Relaxed structures: P63/mmc Pm(0001) on P-4m2 CdZnTe2(112) [zincblende (110)]

10 cells of Pm(0001) on 2 of CdZnTe2(112), with [1-100] along [1-10]; the film is strained by −1.2% and −2.3% in the plane and +2.3% along its normal. The learned potential PET-MAD placed the film on the substrate, for up to three pairs of terminations. DFT then relaxed up to 6 Å on each side of the interface, with the rest of the substrate held and the rest of the film rigid, and the same atoms of each slab alone.

The interface (Cd20Pm40Te40Zn20), relaxed in r2SCAN+rVV10:
120
Lattice="6.2657 0 0 0 17.8853 0 0 0 46.08" pbc="T T F"
Te 1.535 8.486 7.001
Te 1.535 17.429 7.001
Te 1.324 4.248 7.164
Te 1.324 13.191 7.164
Cd 2.679 1.925 7.815
Cd 2.679 10.868 7.815
Zn 2.688 6.335 7.853
Zn 2.688 15.277 7.853
Zn 0.023 4.149 9.445
Te 4.729 6.304 9.445
Cd 0.087 8.62 9.407
Zn 0.023 13.092 9.445
Te 4.729 15.247 9.445
Cd 0.087 17.563 9.407
Te 4.747 1.997 9.643
Te 4.747 10.94 9.643
Te 1.564 4.096 11.629
Te 1.564 13.039 11.629
Zn 3.133 1.951 11.744
Cd 3.133 6.422 11.744
Zn 3.133 10.894 11.744
Cd 3.133 15.365 11.744
Te 1.566 8.753 11.836
Te 1.566 17.695 11.836
Te 4.699 1.897 13.886
Te 4.699 10.84 13.886
Cd 0 4.228 13.979
Zn 0 8.699 13.979
Cd 0 13.17 13.979
Zn 0 17.642 13.979
Te 4.699 6.558 14.072
Te 4.699 15.5 14.072
Te 1.566 8.645 16.122
Te 1.566 17.588 16.122
Cd 3.133 2.033 16.214
Zn 3.133 6.504 16.214
Cd 3.133 10.975 16.214
Zn 3.133 15.447 16.214
Te 1.566 4.362 16.307
Te 1.566 13.305 16.307
Zn 0 4.309 18.45
Te 4.699 6.45 18.357
Cd 0 8.78 18.45
Zn 0 13.251 18.45
Te 4.699 15.393 18.357
Cd 0 17.723 18.45
Te 4.699 2.167 18.542
Te 4.699 11.11 18.542
Te 1.566 4.255 20.592
Te 1.566 13.198 20.592
Zn 3.133 2.114 20.685
Cd 3.133 6.585 20.685
Zn 3.133 11.056 20.685
Cd 3.133 15.528 20.685
Te 1.566 8.915 20.777
Te 1.566 17.858 20.777
Te 4.692 10.963 22.807
Te 4.666 2.082 22.866
Zn 6.255 8.84 22.895
Cd 6.224 13.279 22.866
Zn 6.199 17.823 22.875
Cd 0.059 4.345 22.968
Te 4.739 6.675 22.97
Te 4.713 15.636 23.033
Zn 3.003 6.689 24.953
Te 1.528 8.864 25.034
Zn 2.977 15.588 25.022
Te 1.504 17.769 25.005
Cd 3.138 2.188 25.238
Cd 3.296 11.087 25.204
Te 1.526 13.388 25.18
Te 1.53 4.526 25.37
Te 4.502 6.825 27.183
Cd 0.781 8.422 27.749
Te 4.962 11.253 27.657
Te 3.743 15.222 27.662
Zn 0.221 4.934 27.767
Cd 1.373 17.585 27.827
Te 4.241 2.093 27.877
Zn 0.233 14.999 27.95
Pm 1.83 12.333 28.107
Pm 2.966 4.899 29.16
Pm 3.495 8.884 29.347
Pm 5.103 17.358 29.765
Pm 5.043 13.428 30.035
Pm 6.124 6.716 30.179
Pm 1.911 15.58 30.236
Pm 5.91 3.232 30.267
Pm 0.343 10.238 30.346
Pm 2.345 1.386 30.362
Pm 3.347 6.828 32.614
Pm 3.518 10.43 32.755
Pm 3.351 3.338 32.864
Pm 0.068 1.247 32.965
Pm 0.337 12.215 33.009
Pm 3.283 13.866 33.044
Pm 0.028 15.69 33.046
Pm 3.314 17.413 33.044
Pm 0.316 4.939 33.147
Pm 0.322 8.518 33.185
Pm 2.277 1.418 35.953
Pm 5.41 3.207 35.953
Pm 2.277 4.995 35.953
Pm 5.41 6.783 35.953
Pm 2.277 8.572 35.953
Pm 5.41 10.361 35.953
Pm 2.277 12.149 35.953
Pm 5.41 13.938 35.953
Pm 2.277 15.726 35.953
Pm 5.41 17.515 35.953
Pm 4.36 1.417 38.924
Pm 1.227 3.205 38.924
Pm 4.36 4.994 38.924
Pm 1.227 6.782 38.924
Pm 4.36 8.571 38.924
Pm 1.227 10.359 38.924
Pm 4.36 12.148 38.924
Pm 1.227 13.936 38.924
Pm 4.36 15.725 38.924
Pm 1.227 17.513 38.924

The strained slab of P63/mmc Pm(0001) alone (Pm40), relaxed in r2SCAN+rVV10:
40
Lattice="6.2657 0 0 0 17.8853 0 0 0 23.04" pbc="T T F"
Pm 1.661 13.037 7.443
Pm 4.793 14.839 7.429
Pm 4.787 0.522 7.509
Pm 1.664 2.307 7.502
Pm 4.787 4.095 7.469
Pm 1.662 5.896 7.45
Pm 4.795 7.693 7.484
Pm 1.673 9.48 7.511
Pm 4.787 11.245 7.521
Pm 1.655 16.628 7.495
Pm 2.725 0.534 10.306
Pm 5.861 2.311 10.3
Pm 2.728 4.117 10.294
Pm 5.869 5.894 10.296
Pm 2.733 7.667 10.291
Pm 5.861 9.463 10.314
Pm 2.724 11.271 10.31
Pm 5.864 13.057 10.287
Pm 2.739 14.826 10.283
Pm 5.856 16.599 10.29
Pm 4.751 0.591 13.347
Pm 1.618 2.379 13.347
Pm 4.751 4.168 13.347
Pm 1.618 5.956 13.347
Pm 4.751 7.745 13.347
Pm 1.618 9.533 13.347
Pm 4.751 11.322 13.347
Pm 1.618 13.111 13.347
Pm 4.751 14.899 13.347
Pm 1.618 16.688 13.347
Pm 0.568 0.59 16.318
Pm 3.701 2.378 16.318
Pm 0.568 4.167 16.318
Pm 3.701 5.955 16.318
Pm 0.568 7.744 16.318
Pm 3.701 9.532 16.318
Pm 0.568 11.321 16.318
Pm 3.701 13.109 16.318
Pm 0.568 14.898 16.318
Pm 3.701 16.686 16.318
